Relaxed surfaces of B4C36Sc15Zr21 (P4mm)

Miller indices refer to the conventional cell with roughly a = 6.7 Å, c = 22.1 Å. A slab's termination, or an adsorbate's site, needn't be the most stable one. Unless it was free, the lattice is the bulk crystal's, which may come from another functional.

A (001) slab (B4C36Sc15Zr21), relaxed in r2SCAN with the first 44 atoms held:
76
Lattice="6.6579 0 0 0 6.6579 0 0 0 35.3332" pbc="T T F"
Zr 3.329 0 12.273
C 1.657 1.657 12.289
C 5.001 1.657 12.289
Zr 0 3.329 12.273
Zr 3.329 3.329 12.323
C 1.657 5.001 12.289
C 5.001 5.001 12.289
Zr 0 0 12.381
C 0 0 14.625
C 3.329 0 14.675
Zr 1.67 1.67 14.655
Zr 4.988 1.67 14.655
C 0 3.329 14.675
C 3.329 3.329 14.652
Zr 1.67 4.988 14.655
Zr 4.988 4.988 14.655
Zr 0 0 17
Zr 3.329 0 16.992
C 1.664 1.664 17.03
C 4.994 1.664 17.03
Zr 0 3.329 16.992
Zr 3.329 3.329 17.001
C 1.664 4.994 17.03
C 4.994 4.994 17.03
Zr 1.669 1.669 19.338
Zr 4.989 1.669 19.338
Zr 1.669 4.989 19.338
Zr 4.989 4.989 19.338
C 0 0 19.37
C 3.329 0 19.405
C 0 3.329 19.405
C 3.329 3.329 19.409
Sc 0 0 21.529
Sc 3.329 0 21.618
Sc 0 3.329 21.618
Sc 3.329 3.329 21.632
C 1.658 1.658 21.774
C 5 1.658 21.774
C 1.658 5 21.774
C 5 5 21.774
B 1.688 1.688 23.242
B 4.97 1.688 23.242
B 1.688 4.97 23.242
B 4.97 4.97 23.242
Sc 0 0 7.474
Zr 3.329 3.329 7.59
Sc 3.329 0 7.663
C 1.671 1.671 7.666
C 4.987 1.671 7.666
Sc 0 3.329 7.663
C 1.671 4.987 7.666
C 4.987 4.987 7.666
Zr 1.705 1.705 9.91
Zr 4.953 1.705 9.91
C 3.329 3.329 9.921
Zr 1.705 4.953 9.91
Zr 4.953 4.953 9.91
C 3.329 0 9.968
C 0 3.329 9.968
C 1.659 1.659 24.694
C 4.999 1.659 24.694
C 1.659 4.999 24.694
C 4.999 4.999 24.694
Sc 0 0 24.79
Sc 3.329 3.329 24.938
Sc 3.329 0 24.952
Sc 0 3.329 24.952
C 0 0 27.033
C 3.329 0 27.033
C 0 3.329 27.033
Sc 1.737 1.737 27.146
Sc 4.921 1.737 27.146
C 3.329 3.329 27.073
Sc 1.737 4.921 27.146
Sc 4.921 4.921 27.146
C 0 0 28.296

A (001) slab (B4C36Sc15Zr21), relaxed in r2SCAN with the first 39 atoms held:
76
Lattice="6.6579 0 0 0 6.6579 0 0 0 35.3332" pbc="T T F"
Sc 0 0 6.224
Zr 3.329 3.329 6.34
Sc 3.329 0 6.413
C 1.671 1.671 6.416
C 4.987 1.671 6.416
Sc 0 3.329 6.413
C 1.671 4.987 6.416
C 4.987 4.987 6.416
C 3.329 0 8.718
Zr 1.705 1.705 8.66
Zr 4.953 1.705 8.66
C 0 3.329 8.718
C 3.329 3.329 8.671
Zr 1.705 4.953 8.66
Zr 4.953 4.953 8.66
Zr 3.329 0 11.023
C 1.657 1.657 11.039
C 5.001 1.657 11.039
Zr 0 3.329 11.023
C 1.657 5.001 11.039
C 5.001 5.001 11.039
Zr 0 0 11.131
Zr 3.329 3.329 11.073
C 0 0 13.375
C 3.329 0 13.425
Zr 1.67 1.67 13.405
Zr 4.988 1.67 13.405
C 0 3.329 13.425
C 3.329 3.329 13.402
Zr 1.67 4.988 13.405
Zr 4.988 4.988 13.405
Zr 3.329 0 15.742
Zr 0 3.329 15.742
Zr 0 0 15.75
C 1.664 1.664 15.78
C 4.994 1.664 15.78
Zr 3.329 3.329 15.751
C 1.664 4.994 15.78
C 4.994 4.994 15.78
C 0 0 18.138
Zr 1.665 1.665 18.087
Zr 4.993 1.665 18.087
C 3.329 3.329 18.148
Zr 1.665 4.993 18.087
Zr 4.993 4.993 18.087
C 3.329 0 18.153
C 0 3.329 18.153
Sc 0 0 20.334
Sc 3.329 0 20.355
Sc 0 3.329 20.355
Sc 3.329 3.329 20.351
C 1.665 1.665 20.528
C 4.993 1.665 20.528
C 1.665 4.993 20.528
C 4.993 4.993 20.528
B 1.66 1.66 21.995
B 4.998 1.66 21.995
B 1.66 4.998 21.995
B 4.998 4.998 21.995
C 1.654 1.654 23.447
C 5.004 1.654 23.447
C 1.654 5.004 23.447
C 5.004 5.004 23.447
Sc 0 0 23.573
Sc 3.329 0 23.701
Sc 0 3.329 23.701
Sc 3.329 3.329 23.677
C 0 0 25.818
C 3.329 0 25.784
C 0 3.329 25.784
C 3.329 3.329 25.813
Sc 1.738 1.738 25.896
Sc 4.92 1.738 25.896
Sc 1.738 4.92 25.896
Sc 4.92 4.92 25.896
C 0 0 27.081

A (001) slab (B4C36Sc15Zr21), relaxed in r2SCAN with the first 37 atoms held:
76
Lattice="6.6579 0 0 0 6.6579 0 0 0 35.3332" pbc="T T F"
C 0 0 5.787
Sc 1.737 1.737 6.937
Sc 4.921 1.737 6.937
Sc 1.737 4.921 6.937
Sc 4.921 4.921 6.937
C 0 0 7.05
C 3.329 0 7.05
C 0 3.329 7.05
C 3.329 3.329 7.01
Sc 3.329 0 9.131
Sc 0 3.329 9.131
Sc 3.329 3.329 9.145
Sc 0 0 9.293
C 1.659 1.659 9.389
C 4.999 1.659 9.389
C 1.659 4.999 9.389
C 4.999 4.999 9.389
B 1.688 1.688 10.841
B 4.97 1.688 10.841
B 1.688 4.97 10.841
B 4.97 4.97 10.841
C 1.658 1.658 12.309
C 5 1.658 12.309
C 1.658 5 12.309
C 5 5 12.309
Sc 3.329 0 12.465
Sc 0 3.329 12.465
Sc 3.329 3.329 12.451
Sc 0 0 12.554
C 0 0 14.713
C 3.329 0 14.678
Zr 1.669 1.669 14.745
Zr 4.989 1.669 14.745
C 0 3.329 14.678
C 3.329 3.329 14.675
Zr 1.669 4.989 14.745
Zr 4.989 4.989 14.745
Zr 0 0 17.081
Zr 3.329 0 17.091
C 1.664 1.664 17.055
C 4.994 1.664 17.055
Zr 0 3.329 17.091
Zr 3.329 3.329 17.081
C 1.664 4.994 17.055
C 4.994 4.994 17.055
C 3.329 0 19.405
Zr 1.672 1.672 19.426
Zr 4.986 1.672 19.426
C 0 3.329 19.405
C 3.329 3.329 19.436
Zr 1.672 4.986 19.426
Zr 4.986 4.986 19.426
C 0 0 19.458
Zr 0 0 21.682
Zr 3.329 0 21.811
C 1.658 1.658 21.801
C 5 1.658 21.801
Zr 0 3.329 21.811
Zr 3.329 3.329 21.772
C 1.658 5 21.801
C 5 5 21.801
C 3.329 0 24.117
C 0 3.329 24.117
Zr 1.704 1.704 24.175
Zr 4.954 1.704 24.175
C 3.329 3.329 24.166
Zr 1.704 4.954 24.175
Zr 4.954 4.954 24.175
Sc 3.329 0 26.422
C 1.671 1.671 26.42
C 4.987 1.671 26.42
Sc 0 3.329 26.422
C 1.671 4.987 26.42
C 4.987 4.987 26.42
Zr 3.329 3.329 26.494
Sc 0 0 26.613

A (001) slab with F added as an adsorbate (B4C36FSc15Zr21), relaxed in r2SCAN with the first 37 atoms held:
77
Lattice="6.6579 0 0 0 6.6579 0 0 0 35.3332" pbc="T T F"
C 0 0 5.787
Sc 1.737 1.737 6.937
Sc 4.921 1.737 6.937
Sc 1.737 4.921 6.937
Sc 4.921 4.921 6.937
C 0 0 7.05
C 3.329 0 7.05
C 0 3.329 7.05
C 3.329 3.329 7.01
Sc 3.329 0 9.131
Sc 0 3.329 9.131
Sc 3.329 3.329 9.145
Sc 0 0 9.293
C 1.659 1.659 9.389
C 4.999 1.659 9.389
C 1.659 4.999 9.389
C 4.999 4.999 9.389
B 1.688 1.688 10.841
B 4.97 1.688 10.841
B 1.688 4.97 10.841
B 4.97 4.97 10.841
C 1.658 1.658 12.309
C 5 1.658 12.309
C 1.658 5 12.309
C 5 5 12.309
Sc 3.329 0 12.465
Sc 0 3.329 12.465
Sc 3.329 3.329 12.451
Sc 0 0 12.554
C 0 0 14.713
C 3.329 0 14.678
Zr 1.669 1.669 14.745
Zr 4.989 1.669 14.745
C 0 3.329 14.678
C 3.329 3.329 14.675
Zr 1.669 4.989 14.745
Zr 4.989 4.989 14.745
Zr 0 0 17.079
Zr 3.329 0 17.089
C 1.665 1.665 17.054
C 4.993 1.665 17.054
Zr 0 3.329 17.089
Zr 3.329 3.329 17.079
C 1.665 4.993 17.054
C 4.993 4.993 17.054
C 3.329 0 19.403
Zr 1.673 1.673 19.423
Zr 4.985 1.673 19.423
C 0 3.329 19.403
C 3.329 3.329 19.429
Zr 1.673 4.985 19.423
Zr 4.985 4.985 19.423
C 0 0 19.454
Zr 0 0 21.67
Zr 3.329 0 21.81
C 1.659 1.659 21.795
C 4.999 1.659 21.795
Zr 0 3.329 21.81
Zr 3.329 3.329 21.775
C 1.659 4.999 21.795
C 4.999 4.999 21.795
C 3.329 0 24.122
C 0 3.329 24.122
Zr 1.705 1.705 24.179
Zr 4.953 1.705 24.179
C 3.329 3.329 24.15
Zr 1.705 4.953 24.179
Zr 4.953 4.953 24.179
Sc 3.329 0 26.443
C 1.698 1.698 26.404
C 4.96 1.698 26.404
Sc 0 3.329 26.443
C 1.698 4.96 26.404
C 4.96 4.96 26.404
Zr 3.329 3.329 26.504
Sc 0 0 26.947
F 0 0 28.791

A (001) slab with F added as an adsorbate (B4C36FSc15Zr21), relaxed in r2SCAN with the first 37 atoms held:
77
Lattice="6.6579 0 0 0 6.6579 0 0 0 35.3332" pbc="T T F"
C 0 0 5.787
Sc 1.737 1.737 6.937
Sc 4.921 1.737 6.937
Sc 1.737 4.921 6.937
Sc 4.921 4.921 6.937
C 0 0 7.05
C 3.329 0 7.05
C 0 3.329 7.05
C 3.329 3.329 7.01
Sc 3.329 0 9.131
Sc 0 3.329 9.131
Sc 3.329 3.329 9.145
Sc 0 0 9.293
C 1.659 1.659 9.389
C 4.999 1.659 9.389
C 1.659 4.999 9.389
C 4.999 4.999 9.389
B 1.688 1.688 10.841
B 4.97 1.688 10.841
B 1.688 4.97 10.841
B 4.97 4.97 10.841
C 1.658 1.658 12.309
C 5 1.658 12.309
C 1.658 5 12.309
C 5 5 12.309
Sc 3.329 0 12.465
Sc 0 3.329 12.465
Sc 3.329 3.329 12.451
Sc 0 0 12.554
C 0 0 14.713
C 3.329 0 14.678
Zr 1.669 1.669 14.745
Zr 4.989 1.669 14.745
C 0 3.329 14.678
C 3.329 3.329 14.675
Zr 1.669 4.989 14.745
Zr 4.989 4.989 14.745
Zr 0 0 17.08
Zr 3.329 0 17.09
C 1.664 1.664 17.054
C 4.994 1.664 17.054
Zr 0 3.329 17.09
Zr 3.329 3.329 17.078
C 1.664 4.993 17.054
C 4.994 4.993 17.054
C 3.329 0 19.401
Zr 1.671 1.671 19.425
Zr 4.987 1.671 19.425
C 0 3.329 19.401
C 3.329 3.329 19.429
Zr 1.671 4.987 19.425
Zr 4.987 4.987 19.425
C 0 0 19.456
Zr 0 0 21.682
Zr 3.329 0 21.815
C 1.656 1.656 21.792
C 5.002 1.656 21.792
Zr 0 3.329 21.815
Zr 3.329 3.329 21.765
C 1.656 5.002 21.792
C 5.002 5.002 21.792
C 3.329 0 24.122
C 0 3.329 24.123
C 3.329 3.329 24.105
Zr 1.723 1.723 24.191
Zr 4.935 1.723 24.191
Zr 1.723 4.935 24.191
Zr 4.935 4.935 24.191
Sc 3.329 0 26.447
C 1.645 1.645 26.414
C 5.013 1.645 26.414
Sc 0 3.329 26.447
C 1.645 5.013 26.414
C 5.013 5.013 26.414
Sc 0 0 26.667
Zr 3.329 3.329 26.745
F 3.329 3.329 28.685
